Relaxed surfaces of ErTaIr6 (P4/mmm)

Miller indices refer to the conventional cell with roughly a = 4.0 Å, c = 8.0 Å. A slab's termination, or an adsorbate's site, needn't be the most stable one. Unless it was free, the lattice is the bulk crystal's, which may come from another functional.

A (001) slab (2 Er, 12 Ir and 2 Ta atoms), relaxed in r2SCAN with the first 8 atoms held:
16
Lattice="3.9502 0 0 0 3.9502 0 0 0 29.0176" pbc="T T F"
Ir 1.975 0 11.394
Ir 0 1.975 11.394
Er 0 0 13.47
Ir 1.975 1.975 13.47
Ir 1.975 0 15.547
Ir 0 1.975 15.547
Ta 0 0 17.424
Ir 1.975 1.975 17.424
Ir 1.975 0 7.707
Ir 0 1.975 7.707
Ta 0 0 9.521
Ir 1.975 1.975 9.516
Ir 1.975 0 19.316
Ir 0 1.975 19.316
Ir 1.975 1.975 21.154
Er 0 0 21.609

A (112) slab (5 Er, 30 Ir and 5 Ta atoms), relaxed in r2SCAN:
40
Lattice="5.5864 0 0 0 9.6815 0 0 0 24.5206" pbc="T T F"
Er 0 6.449 7.452
Ir 1.448 3.94 7.75
Ir 4.138 3.94 7.75
Ir 0 1.572 7.79
Ta 2.793 1.637 7.848
Ir 2.793 6.494 7.796
Ir 1.417 8.979 7.815
Ir 4.17 8.979 7.815
Ir 1.406 2.34 9.943
Ir 4.18 2.34 9.943
Ir 0 4.91 9.915
Ta 0 0.007 9.978
Ir 2.793 0.006 10
Er 2.793 4.847 10.014
Ir 1.368 7.331 10.011
Ir 4.218 7.331 10.011
Ir 1.392 0.726 12.215
Ir 4.194 0.726 12.215
Er 0 3.235 12.26
Ir 2.793 3.235 12.26
Ir 1.392 5.743 12.306
Ir 4.194 5.743 12.306
Ir 0 8.075 12.26
Ta 2.793 8.075 12.26
Er 2.793 1.623 14.507
Ta 0 6.463 14.542
Ir 2.793 6.463 14.521
Ir 1.368 8.82 14.51
Ir 4.218 8.82 14.51
Ir 0 1.559 14.606
Ir 1.406 4.13 14.578
Ir 4.18 4.13 14.578
Ta 2.793 4.832 16.673
Ir 0 4.897 16.731
Ir 1.417 7.172 16.706
Ir 4.17 7.172 16.706
Ir 2.793 9.657 16.724
Ir 1.448 2.529 16.771
Ir 4.138 2.529 16.771
Er 0 0.021 17.068

A (113) slab (12 Er, 72 Ir and 12 Ta atoms), relaxed in r2SCAN:
96
Lattice="5.5864 0 0 0 23.0427 0 0 0 26.782" pbc="T T F"
Er 2.793 20.893 7.607
Ir 0 21.411 7.858
Ir 1.439 0.494 8.267
Ir 4.147 0.494 8.267
Ir 1.414 11.941 8.31
Ir 4.172 11.941 8.31
Ir 2.793 2.711 8.718
Ir 0 14.136 8.69
Ta 0 2.751 8.776
Ta 2.793 14.188 8.772
Ir 1.353 5.023 9.123
Ir 4.234 5.023 9.123
Ir 1.454 16.457 9.082
Ir 4.133 16.457 9.082
Er 2.793 7.523 9.278
Er 0 18.946 9.27
Ir 2.793 18.876 9.534
Ir 0 7.479 9.655
Ir 1.378 9.886 10.141
Ir 4.209 9.886 10.141
Ir 1.419 21.397 10.115
Ir 4.167 21.397 10.115
Ir 0 0.697 10.547
Ir 2.793 12.169 10.534
Ta 2.793 0.682 10.558
Ta 0 12.204 10.553
Ir 1.391 2.986 10.965
Ir 4.196 2.986 10.965
Ir 1.405 14.489 10.955
Ir 4.181 14.489 10.955
Ir 2.793 5.518 11.423
Ir 0 17.007 11.403
Er 0 5.429 11.513
Er 2.793 16.951 11.499
Ir 1.433 7.871 11.974
Ir 4.153 7.871 11.974
Ir 1.369 19.402 11.964
Ir 4.218 19.402 11.964
Ir 0 10.156 12.471
Ta 2.793 10.17 12.461
Ta 0 21.703 12.493
Ir 2.793 21.684 12.461
Ir 1.402 0.948 12.864
Ir 4.184 0.948 12.864
Ir 1.39 12.462 12.857
Ir 4.196 12.462 12.857
Ir 0 3.397 13.401
Er 2.793 3.398 13.397
Er 0 14.914 13.385
Ir 2.793 14.915 13.381
Ir 1.403 5.85 13.925
Ir 4.184 5.85 13.925
Ir 1.391 17.364 13.918
Ir 4.195 17.364 13.918
Ta 0 8.142 14.321
Ir 2.793 8.156 14.311
Ir 0 19.67 14.321
Ta 2.793 19.652 14.289
Ir 1.36 10.441 14.808
Ir 4.227 10.441 14.808
Ir 1.425 21.953 14.818
Ir 4.162 21.953 14.818
Er 0 1.361 15.283
Er 2.793 12.883 15.269
Ir 2.793 1.305 15.379
Ir 0 12.794 15.359
Ir 1.388 3.823 15.827
Ir 4.199 3.823 15.827
Ir 1.402 15.326 15.817
Ir 4.184 15.326 15.817
Ir 0 6.143 16.248
Ta 2.793 6.108 16.229
Ta 0 17.63 16.224
Ir 2.793 17.615 16.235
Ir 1.415 8.426 16.641
Ir 4.171 8.426 16.641
Ir 1.374 19.958 16.667
Ir 4.213 19.958 16.667
Ir 2.793 10.833 17.127
Ir 0 22.479 17.248
Er 0 10.789 17.504
Er 2.793 22.409 17.512
Ir 1.34 1.855 17.7
Ir 4.247 1.855 17.7
Ir 1.441 13.289 17.659
Ir 4.146 13.289 17.659
Ta 0 4.124 18.01
Ta 2.793 15.561 18.006
Ir 2.793 4.176 18.092
Ir 0 15.601 18.064
Ir 1.379 6.371 18.472
Ir 4.208 6.371 18.472
Ir 1.354 17.818 18.515
Ir 4.233 17.818 18.515
Ir 2.793 19.944 18.924
Er 0 20.461 19.175

A (111) slab (8 Er, 48 Ir and 8 Ta atoms), relaxed in r2SCAN:
64
Lattice="5.5864 0 0 0 16.7722 0 0 0 25.8148" pbc="T T F"
Ir 0 2.695 7.807
Ta 2.793 2.706 7.89
Ir 1.408 0.553 8.426
Ir 4.178 0.553 8.426
Ir 1.39 8.906 8.503
Ir 4.197 8.906 8.503
Er 2.793 6.477 8.738
Er 0 14.813 8.68
Ir 0 6.536 9.054
Ir 2.793 14.943 9.076
Ir 1.386 4.156 9.545
Ir 4.2 4.156 9.545
Ir 1.455 12.54 9.682
Ir 4.131 12.54 9.682
Ta 0 1.884 10.287
Ir 2.793 1.891 10.307
Ir 0 10.315 10.272
Ta 2.793 10.264 10.287
Ir 1.41 7.988 10.953
Ir 4.176 7.988 10.953
Ir 1.375 16.37 10.974
Ir 4.211 16.37 10.974
Ir 2.793 5.629 11.512
Ir 0 14.03 11.471
Er 0 5.561 11.648
Er 2.793 13.967 11.678
Ir 1.403 3.157 12.244
Ir 4.183 3.157 12.244
Ir 1.404 11.549 12.223
Ir 4.182 11.549 12.223
Ir 0 0.934 12.923
Ta 2.793 0.92 12.945
Ta 0 9.34 12.869
Ir 2.793 9.326 12.891
Ir 1.39 7.103 13.571
Ir 4.197 7.103 13.571
Ir 1.389 15.483 13.592
Ir 4.197 15.483 13.592
Er 0 13.064 14.136
Er 2.793 4.698 14.167
Ir 0 4.631 14.302
Ir 2.793 13.002 14.344
Ir 1.418 10.662 14.841
Ir 4.168 10.662 14.841
Ir 1.383 2.272 14.862
Ir 4.203 2.272 14.862
Ir 0 8.369 15.508
Ta 2.793 8.376 15.528
Ir 2.793 16.717 15.543
Ta 0 16.768 15.528
Ir 1.338 14.492 16.133
Ir 4.248 14.492 16.133
Ir 1.407 6.103 16.269
Ir 4.18 6.103 16.269
Ir 0 12.089 16.739
Ir 2.793 3.724 16.761
Er 0 3.783 17.077
Er 2.793 12.219 17.135
Ir 1.404 1.354 17.312
Ir 4.183 1.354 17.312
Ir 1.385 9.707 17.389
Ir 4.202 9.707 17.389
Ta 0 7.554 17.925
Ir 2.793 7.564 18.008
